Relaxed surfaces of OsTa7Ni12Te12 (P2/m)

Miller indices refer to the conventional cell with roughly a = 6.4 Å, b = 3.5 Å, c = 55.3 Å, beta = 89.1°. A slab's termination, or an adsorbate's site, needn't be the most stable one. Unless it was free, the lattice is the bulk crystal's, which may come from another functional.

A (001) slab (24 Ni, 2 Os, 14 Ta and 24 Te atoms), relaxed in r2SCAN+rVV10 with the first 48 atoms held:
64
Lattice="3.525 0 0 0 6.41 0 0 0 66.8328" pbc="T T F"
Te 1.763 4.362 12.638
Te 0 1.136 12.88
Te 1.763 2.385 16.166
Te 0 5.567 16.406
Ni 1.763 0.422 17.726
Ni 1.763 4.329 17.752
Ta 0 2.382 18.432
Ta 0 5.587 19.328
Ni 1.763 1.124 20.008
Ni 1.763 3.627 20.034
Te 0 2.363 21.354
Te 1.763 5.59 21.594
Te 0 4.341 24.885
Te 1.763 1.152 25.126
Ni 0 2.394 26.462
Ni 0 6.301 26.456
Ta 1.763 4.349 27.151
Ta 1.763 1.144 28.048
Ni 0 3.1 28.737
Ni 0 5.603 28.744
Te 1.763 4.341 30.073
Te 0 1.152 30.314
Te 1.763 6.314 33.605
Te 0 3.131 33.846
Ni 1.763 1.866 35.166
Ni 1.763 4.37 35.192
Ta 0 6.317 35.871
Ta 0 3.112 36.768
Ni 1.763 1.165 37.448
Ni 1.763 5.071 37.474
Te 0 6.337 38.793
Te 1.763 3.109 39.034
Te 0 4.358 42.319
Te 1.763 1.132 42.561
Ni 0 2.397 43.882
Ni 0 6.303 43.904
Ta 1.763 4.354 44.585
Ta 1.763 1.149 45.483
Ni 0 3.096 46.165
Ni 0 5.601 46.184
Te 1.763 4.342 47.507
Te 0 1.148 47.75
Te 0 3.222 51.13
Te 1.763 6.405 51.129
Ni 1.763 1.934 52.577
Ni 1.763 4.481 52.6
Ta 0 0 53.58
Ta 0 3.199 53.899
Te 0 4.35 7.442
Te 1.763 1.148 7.691
Ni 0 2.399 9.031
Ni 0 6.304 9.021
Ta 1.763 4.347 9.713
Ta 1.763 1.142 10.611
Ni 0 3.099 11.315
Ni 0 5.6 11.297
Os 1.763 1.516 55.253
Os 1.763 4.894 55.259
Ta 0 3.209 56.616
Ta 0 0.001 56.944
Ni 1.763 1.932 57.92
Ni 1.763 4.481 57.925
Te 1.763 0.003 59.389
Te 0 3.206 59.384

A (001) slab (24 Ni, 2 Os, 14 Ta and 24 Te atoms), relaxed in r2SCAN+rVV10 with the first 48 atoms held:
64
Lattice="3.525 0 0 0 6.41 0 0 0 66.9207" pbc="T T F"
Te 1.763 4.341 12.638
Te 0 1.152 12.879
Te 1.763 6.314 16.17
Te 0 3.131 16.41
Ni 1.763 1.866 17.731
Ni 1.763 4.37 17.757
Ta 0 6.317 18.436
Ta 0 3.112 19.332
Ni 1.763 1.165 20.012
Ni 1.763 5.071 20.038
Te 0 6.337 21.358
Te 1.763 3.109 21.598
Te 0 4.358 24.884
Te 1.763 1.132 25.126
Ni 0 2.397 26.447
Ni 0 6.303 26.469
Ta 1.763 4.354 27.15
Ta 1.763 1.149 28.047
Ni 0 3.096 28.73
Ni 0 5.601 28.748
Te 1.763 4.342 30.071
Te 0 1.148 30.314
Te 0 3.222 33.695
Te 1.763 6.405 33.693
Ni 1.763 1.934 35.142
Ni 1.763 4.481 35.165
Ta 0 0 36.144
Ta 0 3.199 36.464
Os 1.763 1.516 37.815
Os 1.763 4.894 37.825
Ta 0 3.211 39.177
Ta 0 0 39.496
Ni 1.763 1.929 40.476
Ni 1.763 4.476 40.499
Te 1.763 0.005 41.947
Te 0 3.188 41.946
Te 0 5.262 45.327
Te 1.763 2.068 45.57
Ni 0 0.809 46.892
Ni 0 3.314 46.911
Ta 1.763 5.261 47.593
Ta 1.763 2.056 48.491
Ni 0 0.107 49.172
Ni 0 4.013 49.194
Te 1.763 5.278 50.515
Te 0 2.052 50.757
Te 1.763 3.301 54.042
Te 0 0.073 54.283
Te 0 4.35 7.441
Te 1.763 1.142 7.691
Ni 0 2.396 9.021
Ni 0 6.302 9.029
Ta 1.763 4.353 9.712
Ta 1.763 1.147 10.61
Ni 0 3.101 11.298
Ni 0 5.601 11.312
Ni 1.763 1.338 55.607
Ni 1.763 5.247 55.625
Ta 0 3.295 56.311
Ta 0 0.09 57.209
Ni 1.763 2.038 57.891
Ni 1.763 4.543 57.902
Te 0 3.289 59.23
Te 1.763 0.087 59.48
